Relaxed surfaces of Sc2SiO5 (C2/c)

Miller indices refer to the conventional cell with roughly a = 13.7 Å, b = 6.4 Å, c = 10.0 Å, beta = 121.1°. A slab's termination, or an adsorbate's site, needn't be the most stable one. Unless it was free, the lattice is the bulk crystal's, which may come from another functional.

A (10-1) slab (40 O, 16 Sc and 8 Si atoms), relaxed in r2SCAN:
64
Lattice="6.4254 0 0 0 12.071 0 0 0 24.2917" pbc="T T F"
O 3.84 4.745 7.544
O 5.798 10.78 7.544
O 4.658 2.098 7.612
O 4.98 8.134 7.612
Sc 4.635 0.194 8.145
Sc 5.003 6.23 8.145
Si 4 3.364 8.371
Si 5.638 9.399 8.371
O 0.472 5.696 8.471
O 2.741 11.732 8.471
O 2.599 2.895 9.106
O 0.613 8.931 9.106
Sc 0.718 3.823 9.31
Sc 2.495 9.858 9.31
O 5.041 3.828 9.595
O 4.598 9.863 9.595
O 0.492 1.729 9.951
O 2.72 7.765 9.951
Sc 2.401 0.908 10.082
Sc 0.812 6.944 10.082
O 4.495 0.757 10.197
O 5.143 6.793 10.197
Si 5.795 1.301 11.044
O 0.701 4.856 10.958
Si 3.844 7.336 11.044
O 2.511 10.891 10.958
Sc 4.826 4.466 11.575
Sc 4.812 10.501 11.575
O 3.376 5.992 11.825
O 6.262 12.027 11.825
O 5.47 2.48 12.096
O 4.168 8.516 12.096
O 2.257 1.142 12.195
O 0.955 7.178 12.195
O 3.049 3.666 12.466
O 0.163 9.702 12.466
Sc 1.6 5.192 12.717
Sc 1.613 11.227 12.717
Si 2.582 2.322 13.247
Si 0.631 8.357 13.247
O 5.724 4.802 13.334
O 3.914 10.838 13.334
O 1.283 2.865 14.094
O 1.93 8.901 14.094
Sc 5.614 2.714 14.21
Sc 4.024 8.75 14.21
O 3.705 1.893 14.34
O 5.933 7.929 14.34
O 1.385 5.83 14.697
O 1.828 11.866 14.697
Sc 5.708 5.835 14.982
Sc 3.931 11.871 14.982
O 5.812 0.727 15.186
O 3.826 6.762 15.186
O 5.953 3.961 15.82
O 3.685 9.997 15.82
Si 0.787 0.259 15.92
Si 2.425 6.294 15.92
Sc 1.422 3.428 16.147
Sc 1.791 9.464 16.147
O 1.446 1.524 16.68
O 2.585 4.913 16.748
O 1.767 7.56 16.68
O 0.627 10.949 16.748

A (10-1) slab with OH added as an adsorbate (1 H, 41 O, 16 Sc and 8 Si atoms, net moment 1 μB), relaxed in r2SCAN with the first 32 atoms held:
66
Lattice="6.4254 0 0 0 12.071 0 0 0 24.2917" pbc="T T F"
O 3.84 4.745 6.294
O 5.798 10.78 6.294
O 4.658 2.098 6.362
O 4.98 8.134 6.362
Sc 4.635 0.194 6.895
Sc 5.003 6.23 6.895
Si 4 3.364 7.121
Si 5.638 9.399 7.121
O 0.472 5.696 7.221
O 2.741 11.732 7.221
O 2.599 2.895 7.856
O 0.613 8.931 7.856
Sc 0.718 3.823 8.06
Sc 2.495 9.858 8.06
O 5.041 3.828 8.345
O 4.598 9.863 8.345
O 0.492 1.729 8.701
O 2.72 7.765 8.701
Sc 2.401 0.908 8.832
Sc 0.812 6.944 8.832
O 4.495 0.757 8.947
O 5.143 6.793 8.947
O 0.701 4.856 9.708
O 2.511 10.891 9.708
Si 5.795 1.301 9.794
Si 3.844 7.336 9.794
Sc 4.826 4.466 10.325
Sc 4.812 10.501 10.325
O 3.376 5.992 10.575
O 6.262 12.027 10.575
O 5.47 2.48 10.846
O 4.168 8.516 10.846
O 2.222 1.143 10.935
O 0.946 7.187 10.966
O 3.047 3.668 11.146
O 0.158 9.704 11.234
Sc 1.551 5.197 11.508
Sc 1.625 11.215 11.467
Si 2.582 2.341 11.94
O 5.825 4.785 12.03
Si 0.574 8.346 12.028
O 3.902 10.818 12.102
Sc 5.729 2.727 12.945
O 1.409 2.954 12.917
Sc 3.957 8.752 12.935
O 1.852 8.899 12.915
O 3.721 1.885 13.03
O 5.832 7.914 13.075
O 1.879 11.899 13.44
O 1.197 5.89 13.496
Sc 5.52 5.787 13.678
Sc 3.965 11.858 13.819
O 5.884 0.749 13.925
O 3.674 6.745 13.868
O 4.904 3.908 14.325
Si 0.839 0.252 14.635
O 3.675 9.968 14.603
Si 2.298 6.26 14.666
Sc 3.005 3.089 14.753
Sc 1.804 9.415 14.96
O 1.449 1.613 15.393
O 2.519 4.847 15.434
O 1.758 7.527 15.522
O 0.709 10.998 15.539
O 3.584 1.153 15.601
H 3.403 0.883 16.508

A (10-1) slab with OH added as an adsorbate (1 H, 41 O, 16 Sc and 8 Si atoms, net moment 1 μB), relaxed in r2SCAN with the first 32 atoms held:
66
Lattice="6.4254 0 0 0 12.071 0 0 0 24.2917" pbc="T T F"
O 3.84 4.745 6.294
O 5.798 10.78 6.294
O 4.658 2.098 6.362
O 4.98 8.134 6.362
Sc 4.635 0.194 6.895
Sc 5.003 6.23 6.895
Si 4 3.364 7.121
Si 5.638 9.399 7.121
O 0.472 5.696 7.221
O 2.741 11.732 7.221
O 2.599 2.895 7.856
O 0.613 8.931 7.856
Sc 0.718 3.823 8.06
Sc 2.495 9.858 8.06
O 5.041 3.828 8.345
O 4.598 9.863 8.345
O 0.492 1.729 8.701
O 2.72 7.765 8.701
Sc 2.401 0.908 8.832
Sc 0.812 6.944 8.832
O 4.495 0.757 8.947
O 5.143 6.793 8.947
O 0.701 4.856 9.708
O 2.511 10.891 9.708
Si 5.795 1.301 9.794
Si 3.844 7.336 9.794
Sc 4.826 4.466 10.325
Sc 4.812 10.501 10.325
O 3.376 5.992 10.575
O 6.262 12.027 10.575
O 5.47 2.48 10.846
O 4.168 8.516 10.846
O 2.218 1.127 10.923
O 0.973 7.169 10.958
O 3.051 3.653 11.143
O 0.146 9.693 11.204
Sc 1.595 5.179 11.48
Sc 1.609 11.214 11.463
Si 2.59 2.319 11.939
Si 0.62 8.355 11.994
O 5.729 4.811 12.092
O 3.917 10.851 12.079
O 1.301 2.905 12.779
O 1.911 8.955 12.825
O 3.736 1.815 12.97
Sc 5.621 2.743 12.963
Sc 4.019 8.792 12.96
O 5.911 7.899 13.065
O 1.374 5.829 13.519
O 1.818 11.83 13.481
Sc 5.601 5.826 13.739
Sc 3.96 11.907 13.712
O 5.837 0.806 13.973
O 3.769 6.922 14.012
O 3.594 4.179 14.306
O 6.08 3.982 14.608
O 3.708 10.055 14.57
Si 0.825 0.362 14.694
Si 2.34 6.498 14.692
Sc 1.583 3.545 14.801
Sc 1.779 9.652 14.86
H 4.235 3.935 15
O 1.549 1.649 15.352
O 1.635 7.753 15.4
O 0.666 11.108 15.604
O 2.445 5.252 15.794

A (10-1) slab with OH added as an adsorbate (1 H, 41 O, 16 Sc and 8 Si atoms, net moment 1 μB), relaxed in r2SCAN with the first 32 atoms held:
66
Lattice="6.4254 0 0 0 12.071 0 0 0 24.2917" pbc="T T F"
O 3.84 4.745 6.294
O 5.798 10.78 6.294
O 4.658 2.098 6.362
O 4.98 8.134 6.362
Sc 4.635 0.194 6.895
Sc 5.003 6.23 6.895
Si 4 3.364 7.121
Si 5.638 9.399 7.121
O 0.472 5.696 7.221
O 2.741 11.732 7.221
O 2.599 2.895 7.856
O 0.613 8.931 7.856
Sc 0.718 3.823 8.06
Sc 2.495 9.858 8.06
O 5.041 3.828 8.345
O 4.598 9.863 8.345
O 0.492 1.729 8.701
O 2.72 7.765 8.701
Sc 2.401 0.908 8.832
Sc 0.812 6.944 8.832
O 4.495 0.757 8.947
O 5.143 6.793 8.947
O 0.701 4.856 9.708
O 2.511 10.891 9.708
Si 5.795 1.301 9.794
Si 3.844 7.336 9.794
Sc 4.826 4.466 10.325
Sc 4.812 10.501 10.325
O 3.376 5.992 10.575
O 6.262 12.027 10.575
O 5.47 2.48 10.846
O 4.168 8.516 10.846
O 2.25 1.142 10.962
O 0.973 7.192 10.953
O 3.049 3.671 11.235
O 0.16 9.71 11.253
Sc 1.598 5.205 11.469
Sc 1.633 11.216 11.483
Si 2.579 2.323 12.011
Si 0.64 8.361 12.025
O 3.869 10.861 12.049
O 5.732 4.802 12.077
Sc 5.602 2.727 12.947
O 1.276 2.857 12.859
Sc 4.01 8.713 12.949
O 1.927 8.903 12.883
O 3.698 1.892 13.106
O 5.922 7.889 13.077
O 1.383 5.812 13.468
O 1.856 11.832 13.525
Sc 5.701 5.837 13.728
Sc 3.957 11.847 13.719
O 5.827 0.732 13.866
O 3.821 6.735 13.937
O 3.784 9.966 14.519
O 5.933 3.963 14.571
Si 0.771 0.301 14.653
Si 2.422 6.292 14.686
Sc 1.4 3.451 14.899
Sc 1.898 9.503 15.035
O 1.797 7.577 15.44
O 1.38 1.546 15.464
O 2.559 4.922 15.537
O 0.432 10.972 15.462
O 2.175 10.679 16.754
H 1.534 10.757 17.472

A (10-1) slab (40 O, 16 Sc and 8 Si atoms), relaxed in r2SCAN with the first 32 atoms held:
64
Lattice="6.4254 0 0 0 12.071 0 0 0 24.2917" pbc="T T F"
O 3.84 4.745 6.294
O 5.798 10.78 6.294
O 4.658 2.098 6.362
O 4.98 8.134 6.362
Sc 4.635 0.194 6.895
Sc 5.003 6.23 6.895
Si 4 3.364 7.121
Si 5.638 9.399 7.121
O 0.472 5.696 7.221
O 2.741 11.732 7.221
O 2.599 2.895 7.856
O 0.613 8.931 7.856
Sc 0.718 3.823 8.06
Sc 2.495 9.858 8.06
O 5.041 3.828 8.345
O 4.598 9.863 8.345
O 0.492 1.729 8.701
O 2.72 7.765 8.701
Sc 2.401 0.908 8.832
Sc 0.812 6.944 8.832
O 4.495 0.757 8.947
O 5.143 6.793 8.947
O 0.701 4.856 9.708
O 2.511 10.891 9.708
Si 5.795 1.301 9.794
Si 3.844 7.336 9.794
Sc 4.826 4.466 10.325
Sc 4.812 10.501 10.325
O 3.376 5.992 10.575
O 6.262 12.027 10.575
O 5.47 2.48 10.846
O 4.168 8.516 10.846
O 2.211 1.147 10.944
O 0.945 7.186 10.956
O 3.055 3.668 11.168
O 0.144 9.693 11.198
Sc 1.546 5.206 11.507
Sc 1.592 11.204 11.46
Si 2.584 2.337 11.95
O 5.824 4.788 12.034
Si 0.573 8.35 12.014
O 3.941 10.839 12.102
O 1.418 2.978 12.935
Sc 3.953 8.748 12.941
O 1.853 8.934 12.873
O 3.719 1.862 13.046
Sc 5.705 2.733 12.98
O 5.829 7.926 13.061
O 1.847 11.825 13.418
O 1.181 5.93 13.476
Sc 5.5 5.804 13.671
Sc 3.964 11.852 13.752
O 3.657 6.777 13.864
O 5.925 0.855 14.079
O 4.845 3.934 14.318
O 3.692 10.008 14.579
Si 0.954 0.347 14.701
Sc 2.869 3.188 14.703
Si 2.26 6.335 14.658
Sc 1.789 9.522 14.933
O 1.926 1.507 15.319
O 2.44 4.929 15.446
O 1.726 7.622 15.476
O 0.763 11.083 15.598

A (10-1) slab (40 O, 16 Sc and 8 Si atoms), relaxed in HSE06+D4 with the first 32 atoms held:
64
Lattice="6.4254 0 0 0 12.071 0 0 0 24.2917" pbc="T T F"
O 3.84 4.745 6.294
O 5.798 10.78 6.294
O 4.658 2.098 6.362
O 4.98 8.134 6.362
Sc 4.635 0.194 6.895
Sc 5.003 6.23 6.895
Si 4 3.364 7.121
Si 5.638 9.399 7.121
O 0.472 5.696 7.221
O 2.741 11.732 7.221
O 2.599 2.895 7.856
O 0.613 8.931 7.856
Sc 0.718 3.823 8.06
Sc 2.495 9.858 8.06
O 5.041 3.828 8.345
O 4.598 9.863 8.345
O 0.492 1.729 8.701
O 2.72 7.765 8.701
Sc 2.401 0.908 8.832
Sc 0.812 6.944 8.832
O 4.495 0.757 8.947
O 5.143 6.793 8.947
O 0.701 4.856 9.708
O 2.511 10.891 9.708
Si 5.795 1.301 9.794
Si 3.844 7.336 9.794
Sc 4.826 4.466 10.325
Sc 4.812 10.501 10.325
O 3.376 5.992 10.575
O 6.262 12.027 10.575
O 5.47 2.48 10.846
O 4.168 8.516 10.846
O 2.259 1.148 10.924
O 0.954 7.183 10.924
O 3.046 3.67 11.202
O 0.167 9.705 11.202
Sc 1.612 5.201 11.441
Sc 1.601 11.237 11.441
Si 2.583 2.323 11.977
Si 0.63 8.359 11.977
O 5.716 4.791 12.066
O 3.923 10.826 12.066
O 1.284 2.858 12.824
O 1.929 8.893 12.824
Sc 5.616 2.714 12.935
Sc 4.022 8.75 12.935
O 3.71 1.895 13.063
O 5.928 7.931 13.063
O 1.38 5.851 13.393
O 1.833 11.887 13.393
Sc 5.711 5.835 13.692
Sc 3.927 11.87 13.692
O 5.806 0.716 13.885
O 3.832 6.752 13.885
O 5.97 3.965 14.533
O 3.669 10.001 14.533
Si 0.781 0.247 14.612
Si 2.431 6.282 14.612
Sc 1.418 3.403 14.864
Sc 1.795 9.439 14.864
O 1.428 1.504 15.39
O 2.59 4.889 15.414
O 1.784 7.54 15.39
O 0.623 10.925 15.414

A (10-1) slab with OH added as an adsorbate (1 H, 41 O, 16 Sc and 8 Si atoms, net moment 1 μB), relaxed in HSE06+D4 with the first 32 atoms held:
66
Lattice="6.4254 0 0 0 12.071 0 0 0 24.2917" pbc="T T F"
O 3.84 4.745 6.294
O 5.798 10.78 6.294
O 4.658 2.098 6.362
O 4.98 8.134 6.362
Sc 4.635 0.194 6.895
Sc 5.003 6.23 6.895
Si 4 3.364 7.121
Si 5.638 9.399 7.121
O 0.472 5.696 7.221
O 2.741 11.732 7.221
O 2.599 2.895 7.856
O 0.613 8.931 7.856
Sc 0.718 3.823 8.06
Sc 2.495 9.858 8.06
O 5.041 3.828 8.345
O 4.598 9.863 8.345
O 0.492 1.729 8.701
O 2.72 7.765 8.701
Sc 2.401 0.908 8.832
Sc 0.812 6.944 8.832
O 4.495 0.757 8.947
O 5.143 6.793 8.947
O 0.701 4.856 9.708
O 2.511 10.891 9.708
Si 5.795 1.301 9.794
Si 3.844 7.336 9.794
Sc 4.826 4.466 10.325
Sc 4.812 10.501 10.325
O 3.376 5.992 10.575
O 6.262 12.027 10.575
O 5.47 2.48 10.846
O 4.168 8.516 10.846
O 2.225 1.147 10.911
O 0.944 7.19 10.946
O 3.044 3.673 11.125
O 0.161 9.706 11.214
Sc 1.612 11.223 11.44
Sc 1.553 5.202 11.485
Si 2.584 2.345 11.911
O 5.829 4.781 12.008
Si 0.573 8.348 12.005
O 3.916 10.812 12.086
Sc 5.739 2.726 12.92
O 1.41 2.949 12.884
Sc 3.957 8.756 12.911
O 1.853 8.897 12.888
O 3.726 1.895 12.996
O 5.83 7.919 13.048
O 1.884 11.915 13.387
O 1.191 5.894 13.456
Sc 5.516 5.788 13.638
O 3.675 6.739 13.816
Sc 3.962 11.862 13.781
O 5.883 0.746 13.87
O 4.906 3.909 14.285
Si 0.834 0.245 14.574
Si 2.301 6.257 14.615
O 3.66 9.975 14.565
Sc 3.026 3.093 14.703
Sc 1.805 9.404 14.92
O 1.439 1.602 15.353
O 2.524 4.842 15.373
O 3.553 1.154 15.543
O 1.769 7.522 15.476
O 0.702 10.984 15.46
H 3.391 0.891 16.451
